Relaxed structures from a DFT study of S on C's site at the coherent twin boundary on (111) in C (Fd-3m)

They can include metastable forms and reference structures, such as a clean host or a free molecule. Learned potentials proposed many of the starting structures, and made any amorphous part.

A guest at one site (C431S), relaxed in r2SCAN:
432
Lattice="7.5515 -4.3599 0 0 8.7197 0 0 0 37.0507" pbc="T T T"
C 6.298 -2.184 1.499
C 0.007 -0.004 1.497
C 2.523 -0.004 1.5
C 5.04 -0.004 1.498
C 1.264 2.176 1.5
C 3.782 2.175 1.5
C 6.299 2.176 1.499
C 0.005 4.356 1.499
C 2.523 4.354 1.497
C 5.041 4.356 1.498
C 1.265 6.535 1.498
C 3.782 6.535 1.499
C 1.265 -0.731 2.011
C 3.782 -0.731 2.012
C 6.297 -0.73 2.011
C 0.006 1.449 2.012
C 2.523 1.449 2.014
C 5.041 1.449 2.012
C 1.264 3.629 2.012
C 3.782 3.628 2.011
C 6.302 3.63 2.01
C 0.006 5.809 2.012
C 2.523 5.806 2.01
C 5.041 5.809 2.012
C 6.298 -0.73 3.55
C 6.305 3.631 3.547
C 2.524 5.803 3.547
C 3.783 -0.734 3.552
C 0.006 1.45 3.552
C 2.523 1.449 3.557
C 5.043 1.449 3.552
C 1.264 3.628 3.552
C 3.784 3.628 3.551
C 0.008 5.808 3.553
C 5.042 5.808 3.553
C 1.266 7.987 3.551
C 6.302 -3.636 4.066
C 5.041 -1.459 4.067
C 1.264 0.722 4.068
C 3.783 0.721 4.068
C 6.301 0.722 4.067
C 0.002 2.905 4.062
C 2.523 2.903 4.068
C 5.051 2.906 4.057
C 1.265 5.079 4.066
C 3.784 5.078 4.064
C 0.01 7.262 4.064
C 2.525 7.251 4.057
C 6.302 -3.635 5.608
C 5.042 -1.461 5.609
C 1.26 0.719 5.611
C 3.788 0.719 5.61
C 6.303 0.722 5.609
C 0.003 2.904 5.598
C 2.524 2.908 5.61
C 5.06 2.911 5.588
C 1.264 5.078 5.608
C 3.786 5.078 5.606
C 2.526 7.241 5.588
C 0.012 7.261 5.606
C 6.3 -2.183 6.125
C 0.007 -0.004 6.126
C 2.512 -0.037 6.094
C 5.045 -0.007 6.124
C 1.254 2.182 6.125
C 3.804 2.201 6.094
C 6.314 2.178 6.119
C 0.006 4.354 6.125
C 2.523 4.355 6.126
C 5.05 4.361 6.121
C 1.264 6.524 6.121
C 3.787 6.521 6.119
C 2.495 -0.191 7.596
C 1.176 2.227 7.636
C 3.929 2.293 7.596
C 6.29 -2.182 7.674
C 0.006 -0.001 7.671
C 5.039 -0.004 7.662
C 7.55 0.002 7.674
C 6.343 2.185 7.664
C 2.52 4.354 7.671
C 5.063 4.378 7.672
C 1.257 6.505 7.672
C 3.796 6.493 7.664
C 5.048 -2.913 8.189
C 7.549 -2.897 8.189
C 3.785 -0.791 8.176
C 6.294 -0.728 8.189
C 5.094 1.476 8.176
C 1.249 3.629 8.189
C 6.309 3.635 8.19
C 3.806 3.674 8.186
C 0.012 5.803 8.189
C 2.523 5.797 8.19
C 1.238 7.945 8.186
S 2.79 1.295 8.345
C 5.03 -2.903 9.764
C 7.542 -2.901 9.771
C 3.762 -0.723 9.751
C 6.285 -0.723 9.759
C 5.024 1.462 9.751
C 7.546 1.454 9.764
C 1.248 3.637 9.771
C 3.776 3.647 9.77
C 6.291 3.637 9.764
C 2.512 5.812 9.764
C 1.246 7.985 9.77
C 2.466 1.482 9.959
C 6.283 -2.176 10.283
C 2.496 -0.017 10.332
C 5.022 0.006 10.268
C 7.542 0.005 10.283
C 1.21 2.207 10.345
C 3.779 2.205 10.332
C 6.29 2.187 10.285
C 2.509 4.365 10.283
C 5.033 4.367 10.285
C 7.543 4.363 10.283
C 1.251 6.536 10.285
C 3.768 6.538 10.285
C 6.281 -2.174 11.83
C 5.023 0.005 11.82
C 7.54 0.006 11.83
C 6.287 2.186 11.828
C 2.509 4.365 11.83
C 5.029 4.366 11.83
C 7.542 4.363 11.83
C 1.25 6.54 11.83
C 3.767 6.541 11.828
C 2.504 -0.011 11.855
C 1.226 2.198 11.865
C 3.778 2.196 11.855
C 6.284 -3.628 12.344
C 5.023 -1.448 12.34
C 3.769 0.73 12.349
C 6.282 0.732 12.34
C 7.543 2.91 12.344
C 1.248 5.09 12.344
C 3.768 5.09 12.344
C 7.531 -1.442 12.363
C 1.242 0.731 12.357
C 2.505 2.917 12.357
C 5.033 2.916 12.355
C 2.508 7.262 12.355
C 6.284 -3.628 13.887
C 5.024 -1.448 13.885
C 7.535 -1.444 13.896
C 1.246 0.73 13.892
C 3.768 0.73 13.888
C 6.282 0.731 13.885
C 2.507 2.914 13.892
C 5.03 2.913 13.891
C 7.543 2.911 13.886
C 1.249 5.09 13.887
C 3.767 5.09 13.886
C 2.508 7.266 13.891
C 5.025 -2.902 14.399
C 7.54 -2.901 14.404
C 3.767 -0.724 14.401
C 6.28 -0.72 14.404
C 2.508 1.458 14.401
C 5.026 1.458 14.401
C 7.542 1.457 14.399
C 1.247 3.639 14.404
C 3.768 3.639 14.403
C 6.286 3.639 14.402
C 2.508 5.815 14.402
C 1.249 7.996 14.403
C 5.026 -2.902 15.94
C 7.542 -2.902 15.943
C 3.768 -0.723 15.941
C 6.282 -0.721 15.943
C 2.509 1.457 15.941
C 5.026 1.457 15.941
C 7.543 1.457 15.94
C 1.25 3.638 15.943
C 3.768 3.638 15.942
C 6.286 3.638 15.942
C 2.509 5.816 15.942
C 1.25 7.996 15.942
C 7.544 -4.356 16.456
C 6.284 -2.176 16.455
C 2.509 0.003 16.454
C 5.025 0.004 16.456
C 7.542 0.004 16.455
C 1.25 2.184 16.455
C 3.768 2.184 16.454
C 6.285 2.184 16.454
C 2.509 4.363 16.456
C 5.027 4.364 16.454
C 1.25 6.543 16.454
C 3.768 6.543 16.454
C 7.545 -4.357 17.995
C 6.285 -2.177 17.994
C 2.51 0.003 17.994
C 5.027 0.004 17.995
C 7.544 0.004 17.994
C 1.251 2.183 17.994
C 3.769 2.183 17.994
C 6.286 2.183 17.994
C 2.51 4.363 17.995
C 5.027 4.363 17.994
C 1.251 6.543 17.994
C 3.769 6.543 17.994
C 6.286 -3.63 18.508
C 5.027 -1.45 18.508
C 7.544 -1.45 18.507
C 1.252 0.73 18.507
C 3.769 0.73 18.508
C 6.286 0.73 18.508
C 2.51 2.91 18.507
C 5.028 2.91 18.507
C 7.545 2.91 18.507
C 1.252 5.089 18.508
C 3.769 5.09 18.507
C 2.51 7.269 18.507
C 6.287 -3.631 20.047
C 5.028 -1.451 20.047
C 7.546 -1.451 20.047
C 1.253 0.729 20.047
C 3.77 0.729 20.047
C 6.287 0.729 20.047
C 2.511 2.909 20.047
C 5.028 2.909 20.047
C 7.546 2.909 20.047
C 1.253 5.089 20.047
C 3.77 5.089 20.047
C 2.511 7.269 20.047
C 7.546 -2.904 20.56
C 3.77 -0.724 20.56
C 6.287 -0.724 20.56
C 2.512 1.456 20.56
C 5.029 1.456 20.56
C 7.546 1.456 20.56
C 1.253 3.636 20.56
C 3.77 3.636 20.56
C 6.287 3.636 20.56
C 2.512 5.815 20.56
C 5.029 5.815 20.56
C 1.253 7.995 20.56
C 7.547 -2.905 22.1
C 3.771 -0.725 22.1
C 6.288 -0.725 22.1
C 2.513 1.455 22.1
C 5.03 1.455 22.1
C 7.547 1.455 22.1
C 1.254 3.635 22.1
C 3.771 3.635 22.1
C 6.288 3.635 22.1
C 2.513 5.815 22.1
C 5.03 5.815 22.1
C 1.254 7.995 22.1
C 6.289 -2.178 22.613
C 2.513 0.002 22.613
C 5.03 0.002 22.613
C 7.547 0.002 22.613
C 1.254 2.181 22.613
C 3.771 2.182 22.613
C 6.289 2.181 22.613
C 2.513 4.361 22.613
C 5.03 4.361 22.613
C 7.547 4.361 22.613
C 1.254 6.541 22.613
C 3.771 6.541 22.613
C 6.29 -2.179 24.152
C 2.514 0.001 24.152
C 5.031 0.001 24.152
C 7.548 0.001 24.152
C 1.255 2.181 24.152
C 3.772 2.181 24.152
C 6.29 2.181 24.152
C 2.514 4.361 24.152
C 5.031 4.361 24.152
C 7.548 4.361 24.152
C 1.255 6.541 24.152
C 3.772 6.541 24.152
C 5.031 -1.452 24.665
C 7.548 -1.452 24.665
C 1.256 0.727 24.665
C 3.773 0.727 24.665
C 6.29 0.727 24.665
C 2.514 2.907 24.665
C 5.031 2.907 24.665
C 7.548 2.907 24.665
C 1.256 5.087 24.665
C 3.773 5.087 24.665
C 6.29 5.087 24.665
C 2.514 7.267 24.665
C 5.032 -1.453 26.204
C 7.549 -1.453 26.204
C 1.257 0.727 26.204
C 3.774 0.727 26.204
C 6.291 0.727 26.204
C 2.515 2.907 26.204
C 5.032 2.907 26.204
C 7.549 2.907 26.204
C 1.257 5.087 26.204
C 3.774 5.087 26.204
C 6.291 5.087 26.204
C 2.515 7.267 26.204
C 7.55 -2.907 26.72
C 3.774 -0.727 26.72
C 6.291 -0.727 26.72
C 2.515 1.453 26.72
C 5.033 1.453 26.72
C 7.55 1.453 26.72
C 1.257 3.633 26.72
C 3.774 3.633 26.72
C 6.291 3.633 26.72
C 2.515 5.813 26.72
C 5.033 5.813 26.72
C 1.257 7.993 26.72
C 3.775 -0.727 28.284
C 6.292 -0.727 28.284
C -0.001 1.453 28.284
C 2.517 1.453 28.284
C 5.034 1.453 28.284
C 1.258 3.633 28.284
C 3.775 3.633 28.284
C 6.292 3.633 28.284
C -0.001 5.813 28.284
C 2.517 5.813 28.284
C 5.034 5.813 28.284
C 1.258 7.992 28.284
C 5.034 -1.454 28.801
C 1.258 0.726 28.801
C 3.776 0.726 28.801
C 6.293 0.726 28.801
C 0 2.906 28.801
C 2.517 2.906 28.801
C 5.034 2.906 28.801
C 1.258 5.086 28.801
C 3.776 5.086 28.801
C 6.293 5.086 28.801
C 0 7.266 28.801
C 2.517 7.266 28.801
C 5.035 -1.455 30.339
C 1.259 0.725 30.339
C 3.777 0.725 30.339
C 6.294 0.725 30.339
C 0.001 2.905 30.339
C 2.518 2.905 30.339
C 5.035 2.905 30.339
C 1.259 5.085 30.339
C 3.777 5.085 30.339
C 6.294 5.085 30.339
C 0.001 7.265 30.339
C 2.518 7.265 30.339
C 6.294 -2.181 30.852
C 2.518 -0.002 30.852
C 5.035 -0.002 30.852
C 1.26 2.178 30.852
C 3.777 2.178 30.852
C 6.294 2.178 30.852
C 0.001 4.358 30.852
C 2.518 4.358 30.852
C 5.035 4.358 30.852
C 1.26 6.538 30.852
C 3.777 6.538 30.852
C 0.001 8.718 30.852
C 6.295 -2.182 32.391
C 2.519 -0.002 32.391
C 5.036 -0.002 32.391
C 1.261 2.178 32.391
C 3.778 2.178 32.391
C 6.295 2.178 32.391
C 0.002 4.358 32.391
C 2.519 4.358 32.391
C 5.036 4.358 32.391
C 1.261 6.538 32.391
C 3.778 6.538 32.391
C 0.002 8.718 32.391
C 3.778 -0.729 32.905
C 6.295 -0.729 32.905
C 0.002 1.451 32.905
C 2.52 1.451 32.904
C 5.037 1.451 32.905
C 1.261 3.631 32.905
C 3.778 3.631 32.905
C 6.295 3.631 32.905
C 0.002 5.811 32.904
C 2.52 5.811 32.905
C 5.037 5.811 32.904
C 1.261 7.991 32.905
C 1.262 -0.729 34.444
C 3.779 -0.729 34.444
C 6.296 -0.73 34.444
C 0.003 1.45 34.444
C 2.521 1.45 34.444
C 5.038 1.45 34.444
C 1.262 3.63 34.444
C 3.779 3.63 34.444
C 6.296 3.63 34.444
C 0.003 5.81 34.444
C 2.521 5.81 34.444
C 5.038 5.81 34.444
C 6.297 -3.636 34.957
C 2.521 -1.456 34.957
C 5.038 -1.456 34.957
C 1.262 0.724 34.957
C 3.779 0.724 34.957
C 6.297 0.724 34.957
C 0.004 2.904 34.957
C 2.521 2.903 34.957
C 5.038 2.903 34.957
C 1.262 5.083 34.957
C 3.779 5.083 34.957
C 0.004 7.263 34.957
C 6.298 -3.637 36.497
C 2.522 -1.457 36.497
C 5.039 -1.457 36.497
C 1.264 0.723 36.497
C 3.78 0.723 36.497
C 6.297 0.723 36.497
C 0.005 2.903 36.497
C 2.522 2.903 36.497
C 5.039 2.903 36.497
C 1.263 5.083 36.497
C 3.78 5.083 36.497
C 0.005 7.263 36.497
C 6.298 -2.184 37.01
C 0.006 -0.003 37.009
C 2.522 -0.004 37.01
C 5.039 -0.004 37.01
C 1.264 2.176 37.01
C 3.781 2.176 37.01
C 6.298 2.176 37.01
C 0.005 4.356 37.01
C 2.522 4.355 37.009
C 5.039 4.356 37.01
C 1.264 6.536 37.01
C 3.781 6.536 37.01

A guest at one site (C431S), relaxed in r2SCAN:
432
Lattice="7.5515 -4.3599 0 0 8.7197 0 0 0 37.0507" pbc="T T T"
C 6.285 -2.184 1.498
C 2.51 -0.004 1.499
C 5.026 -0.003 1.496
C 7.544 -0.004 1.498
C 1.252 2.176 1.499
C 3.769 2.176 1.499
C 6.286 2.176 1.498
C 2.51 4.355 1.496
C 5.028 4.356 1.498
C 7.545 4.356 1.497
C 1.251 6.535 1.498
C 3.769 6.535 1.498
C 7.544 -2.911 2.011
C 3.768 -0.731 2.01
C 6.283 -0.729 2.009
C 2.51 1.449 2.013
C 5.027 1.449 2.011
C 7.544 1.449 2.011
C 1.251 3.629 2.01
C 3.769 3.629 2.011
C 6.287 3.63 2.01
C 2.51 5.806 2.009
C 5.027 5.809 2.011
C 1.251 7.989 2.011
C 3.767 -0.733 3.55
C 6.28 -0.729 3.546
C 1.249 3.629 3.55
C 6.287 3.63 3.549
C 2.509 5.803 3.546
C 7.541 -2.91 3.551
C 2.51 1.449 3.556
C 7.543 1.448 3.552
C 5.027 1.45 3.551
C 3.77 3.629 3.551
C 5.026 5.808 3.552
C 1.25 7.986 3.551
C 5.023 -1.457 4.063
C 7.534 -1.453 4.056
C 1.25 0.722 4.067
C 3.769 0.722 4.067
C 6.283 0.724 4.065
C 2.51 2.903 4.067
C 5.031 2.905 4.061
C 7.543 2.901 4.066
C 1.25 5.079 4.063
C 3.768 5.08 4.065
C 6.284 5.082 4.066
C 2.508 7.251 4.056
C 5.021 -1.459 5.605
C 7.525 -1.449 5.587
C 1.246 0.719 5.609
C 3.774 0.719 5.61
C 6.282 0.726 5.608
C 2.51 2.908 5.61
C 5.031 2.904 5.597
C 7.543 2.899 5.608
C 1.247 5.078 5.605
C 3.77 5.078 5.608
C 6.282 5.083 5.608
C 2.507 7.241 5.587
C 6.271 -2.182 6.118
C 2.521 -0.036 6.093
C 5.027 -0.004 6.125
C 7.535 0.002 6.12
C 1.229 2.201 6.093
C 3.779 2.182 6.124
C 6.285 2.177 6.124
C 2.51 4.355 6.125
C 5.028 4.355 6.124
C 7.54 4.353 6.123
C 1.246 6.522 6.118
C 3.769 6.525 6.12
C 2.538 -0.19 7.595
C 3.857 2.227 7.635
C 1.104 2.293 7.595
C 6.242 -2.175 7.663
C 5.027 -0.001 7.67
C 7.521 0.018 7.671
C 6.295 2.179 7.673
C 2.513 4.354 7.67
C 5.034 4.363 7.673
C 7.545 4.356 7.661
C 1.237 6.493 7.663
C 3.776 6.505 7.671
C 7.491 -2.884 8.175
C 3.796 -0.775 8.185
C 6.276 -0.724 8.189
C 7.536 1.447 8.188
C 5.035 1.463 8.188
C 3.785 3.629 8.188
C 6.29 3.632 8.188
C 1.227 3.675 8.185
C 2.511 5.797 8.189
C 5.022 5.803 8.188
C 1.248 7.929 8.175
S 2.243 1.295 8.344
C 5.039 -2.906 9.763
C 1.271 -0.723 9.751
C 3.787 -0.735 9.769
C 6.294 -0.723 9.763
C 0.009 1.463 9.751
C 5.043 1.459 9.77
C 1.257 3.647 9.769
C 3.785 3.638 9.77
C 6.3 3.637 9.758
C 0.003 5.817 9.763
C 2.521 5.812 9.763
C 2.567 1.482 9.959
C 3.782 -2.184 10.284
C 6.295 -2.173 10.284
C 0.011 0.006 10.267
C 2.537 -0.017 10.331
C 5.042 0.003 10.282
C 1.254 2.206 10.331
C 3.823 2.207 10.344
C 6.302 2.185 10.282
C 0 4.367 10.284
C 2.524 4.365 10.282
C 5.043 4.365 10.282
C 1.266 6.538 10.284
C 3.783 -2.179 11.829
C 6.298 -2.174 11.827
C 0.01 0.006 11.819
C 5.043 0.004 11.829
C 6.303 2.186 11.829
C 0.004 4.366 11.829
C 2.525 4.365 11.829
C 5.045 4.366 11.829
C 1.266 6.541 11.827
C 2.529 -0.011 11.854
C 1.256 2.196 11.854
C 3.807 2.198 11.864
C 6.302 -3.627 12.339
C 5.041 -1.45 12.343
C 1.264 0.73 12.348
C 6.301 0.733 12.343
C 1.265 5.091 12.343
C 3.785 5.09 12.343
C 0.01 7.272 12.339
C 2.526 -1.457 12.354
C 3.791 0.731 12.356
C 0.001 2.916 12.354
C 2.528 2.918 12.356
C 5.054 2.918 12.362
C 6.302 -3.628 13.884
C 2.525 -1.454 13.89
C 5.041 -1.449 13.885
C 1.265 0.731 13.887
C 3.787 0.731 13.892
C 6.301 0.732 13.886
C 0.004 2.914 13.89
C 2.526 2.914 13.892
C 5.05 2.916 13.895
C 1.266 5.091 13.885
C 3.784 5.091 13.886
C 0.009 7.272 13.884
C 5.043 -2.902 14.398
C 1.266 -0.723 14.4
C 3.784 -0.724 14.402
C 6.299 -0.721 14.401
C 0.007 1.459 14.4
C 2.525 1.458 14.401
C 5.045 1.459 14.403
C 1.265 3.639 14.402
C 3.786 3.64 14.403
C 6.304 3.64 14.403
C 0.008 5.818 14.398
C 2.525 5.815 14.401
C 5.042 -2.902 15.939
C 1.266 -0.723 15.94
C 3.783 -0.723 15.941
C 6.299 -0.722 15.941
C 0.007 1.458 15.94
C 2.524 1.457 15.94
C 5.043 1.458 15.942
C 1.265 3.638 15.941
C 3.784 3.638 15.942
C 6.303 3.639 15.942
C 0.007 5.818 15.939
C 2.524 5.816 15.941
C 3.783 -2.177 16.453
C 6.299 -2.176 16.453
C 0.008 0.005 16.455
C 2.524 0.004 16.453
C 5.041 0.004 16.455
C 1.265 2.184 16.453
C 3.783 2.184 16.454
C 6.301 2.185 16.454
C 0.006 4.364 16.453
C 2.524 4.364 16.455
C 5.042 4.364 16.454
C 1.265 6.543 16.453
C 3.782 -2.177 17.993
C 6.299 -2.176 17.993
C 0.007 0.004 17.994
C 2.523 0.003 17.993
C 5.04 0.004 17.994
C 1.264 2.184 17.993
C 3.782 2.184 17.993
C 6.299 2.184 17.993
C 0.006 4.364 17.993
C 2.523 4.363 17.994
C 5.041 4.364 17.993
C 1.265 6.543 17.993
C 6.299 -3.63 18.507
C 2.523 -1.45 18.506
C 5.04 -1.45 18.506
C 1.264 0.73 18.507
C 3.781 0.73 18.506
C 6.299 0.73 18.507
C 0.006 2.91 18.506
C 2.523 2.91 18.506
C 5.04 2.91 18.506
C 1.264 5.09 18.506
C 3.782 5.09 18.507
C 0.006 7.27 18.507
C 6.298 -3.63 20.046
C 2.522 -1.451 20.046
C 5.039 -1.451 20.046
C 1.263 0.73 20.046
C 3.78 0.729 20.046
C 6.298 0.73 20.046
C 0.005 2.909 20.046
C 2.522 2.909 20.046
C 5.039 2.909 20.046
C 1.263 5.089 20.046
C 3.781 5.089 20.046
C 0.005 7.269 20.046
C 5.039 -2.904 20.559
C 1.263 -0.724 20.559
C 3.78 -0.724 20.559
C 6.297 -0.724 20.559
C 0.004 1.456 20.559
C 2.522 1.456 20.559
C 5.039 1.456 20.559
C 1.263 3.636 20.559
C 3.78 3.636 20.559
C 6.297 3.636 20.559
C 0.004 5.816 20.559
C 2.522 5.816 20.559
C 5.038 -2.904 22.099
C 1.262 -0.725 22.099
C 3.779 -0.725 22.099
C 6.296 -0.725 22.099
C 0.003 1.455 22.099
C 2.521 1.455 22.099
C 5.038 1.455 22.099
C 1.262 3.635 22.099
C 3.779 3.635 22.099
C 6.296 3.635 22.099
C 0.003 5.815 22.099
C 2.521 5.815 22.099
C 3.779 -2.178 22.612
C 6.296 -2.178 22.612
C 0.003 0.002 22.612
C 2.52 0.002 22.612
C 5.037 0.002 22.612
C 1.262 2.182 22.612
C 3.779 2.182 22.612
C 6.296 2.182 22.612
C 0.003 4.362 22.612
C 2.52 4.362 22.612
C 5.037 4.362 22.612
C 1.262 6.542 22.612
C 3.778 -2.179 24.151
C 6.295 -2.179 24.151
C 0.002 0.001 24.151
C 2.519 0.001 24.151
C 5.036 0.001 24.151
C 1.261 2.181 24.151
C 3.778 2.181 24.151
C 6.295 2.181 24.151
C 0.002 4.361 24.151
C 2.519 4.361 24.151
C 5.036 4.361 24.151
C 1.261 6.541 24.151
C 6.295 -3.632 24.664
C 2.519 -1.452 24.664
C 5.036 -1.452 24.664
C 1.26 0.728 24.664
C 3.778 0.728 24.664
C 6.295 0.728 24.664
C 0.002 2.908 24.664
C 2.519 2.908 24.664
C 5.036 2.908 24.664
C 1.26 5.088 24.664
C 3.778 5.088 24.664
C 0.002 7.268 24.664
C 6.294 -3.633 26.203
C 2.518 -1.453 26.203
C 5.035 -1.453 26.203
C 1.259 0.727 26.203
C 3.777 0.727 26.203
C 6.294 0.727 26.203
C 0.001 2.907 26.203
C 2.518 2.907 26.203
C 5.035 2.907 26.203
C 1.259 5.087 26.203
C 3.777 5.087 26.203
C 0.001 7.267 26.203
C 5.035 -2.906 26.719
C 1.259 -0.726 26.719
C 3.776 -0.726 26.719
C 6.293 -0.726 26.719
C 0.001 1.454 26.719
C 2.518 1.454 26.719
C 5.035 1.454 26.719
C 1.259 3.634 26.719
C 3.776 3.634 26.719
C 6.293 3.634 26.719
C 0.001 5.814 26.719
C 2.518 5.814 26.719
C 5.034 -2.907 28.283
C 1.258 -0.727 28.283
C 3.775 -0.727 28.283
C 6.292 -0.727 28.283
C -0.001 1.453 28.283
C 2.517 1.453 28.283
C 5.034 1.453 28.283
C 1.258 3.633 28.283
C 3.775 3.633 28.283
C 6.292 3.633 28.283
C -0.001 5.813 28.283
C 2.517 5.813 28.283
C 5.033 -1.454 28.8
C 7.551 -1.454 28.8
C 1.258 0.726 28.8
C 3.775 0.726 28.8
C 6.292 0.726 28.8
C 2.516 2.906 28.8
C 5.033 2.906 28.8
C 7.551 2.906 28.8
C 1.258 5.086 28.8
C 3.775 5.086 28.8
C 6.292 5.086 28.8
C 2.516 7.266 28.8
C 5.032 -1.454 30.338
C 7.55 -1.454 30.338
C 1.257 0.726 30.338
C 3.774 0.726 30.338
C 6.291 0.726 30.338
C 2.515 2.906 30.338
C 5.032 2.906 30.338
C 7.55 2.906 30.338
C 1.257 5.085 30.338
C 3.774 5.085 30.338
C 6.291 5.085 30.338
C 2.515 7.265 30.338
C 6.291 -2.181 30.851
C 2.515 -0.001 30.851
C 5.032 -0.001 30.851
C 7.549 -0.001 30.851
C 1.256 2.179 30.851
C 3.774 2.179 30.851
C 6.291 2.179 30.851
C 2.515 4.359 30.851
C 5.032 4.359 30.851
C 7.549 4.359 30.851
C 1.256 6.539 30.851
C 3.773 6.539 30.851
C 6.29 -2.182 32.39
C 2.514 -0.002 32.39
C 5.031 -0.002 32.39
C 7.548 -0.002 32.39
C 1.255 2.178 32.39
C 3.772 2.178 32.39
C 6.29 2.178 32.39
C 2.514 4.358 32.39
C 5.031 4.358 32.39
C 7.548 4.358 32.39
C 1.255 6.538 32.39
C 3.772 6.538 32.39
C 7.548 -2.909 32.904
C 3.772 -0.729 32.904
C 6.289 -0.729 32.904
C 2.514 1.451 32.903
C 5.031 1.451 32.904
C 7.548 1.451 32.904
C 1.255 3.631 32.904
C 3.772 3.631 32.904
C 6.289 3.631 32.904
C 2.514 5.811 32.904
C 5.031 5.811 32.904
C 1.255 7.991 32.904
C 7.547 -2.909 34.443
C 3.771 -0.729 34.443
C 6.288 -0.729 34.443
C 2.513 1.451 34.443
C 5.03 1.451 34.443
C 7.547 1.451 34.443
C 1.254 3.631 34.443
C 3.771 3.631 34.443
C 6.288 3.631 34.443
C 2.513 5.811 34.443
C 5.03 5.811 34.443
C 1.254 7.991 34.443
C 5.029 -1.456 34.956
C 7.547 -1.456 34.956
C 1.254 0.724 34.956
C 3.771 0.724 34.956
C 6.288 0.724 34.956
C 2.512 2.904 34.956
C 5.029 2.904 34.956
C 7.547 2.904 34.956
C 1.254 5.084 34.956
C 3.771 5.084 34.956
C 6.288 5.084 34.956
C 2.512 7.264 34.956
C 5.028 -1.457 36.496
C 7.546 -1.457 36.496
C 1.253 0.723 36.496
C 3.77 0.724 36.496
C 6.287 0.723 36.496
C 2.511 2.903 36.496
C 5.029 2.903 36.496
C 7.546 2.903 36.496
C 1.253 5.083 36.496
C 3.77 5.083 36.496
C 6.287 5.083 36.496
C 2.511 7.263 36.496
C 6.287 -2.183 37.009
C 2.511 -0.003 37.009
C 5.028 -0.003 37.008
C 7.545 -0.003 37.009
C 1.253 2.176 37.009
C 3.769 2.176 37.009
C 6.287 2.177 37.009
C 2.511 4.356 37.008
C 5.028 4.356 37.009
C 7.546 4.357 37.009
C 1.252 6.536 37.009
C 3.77 6.536 37.009
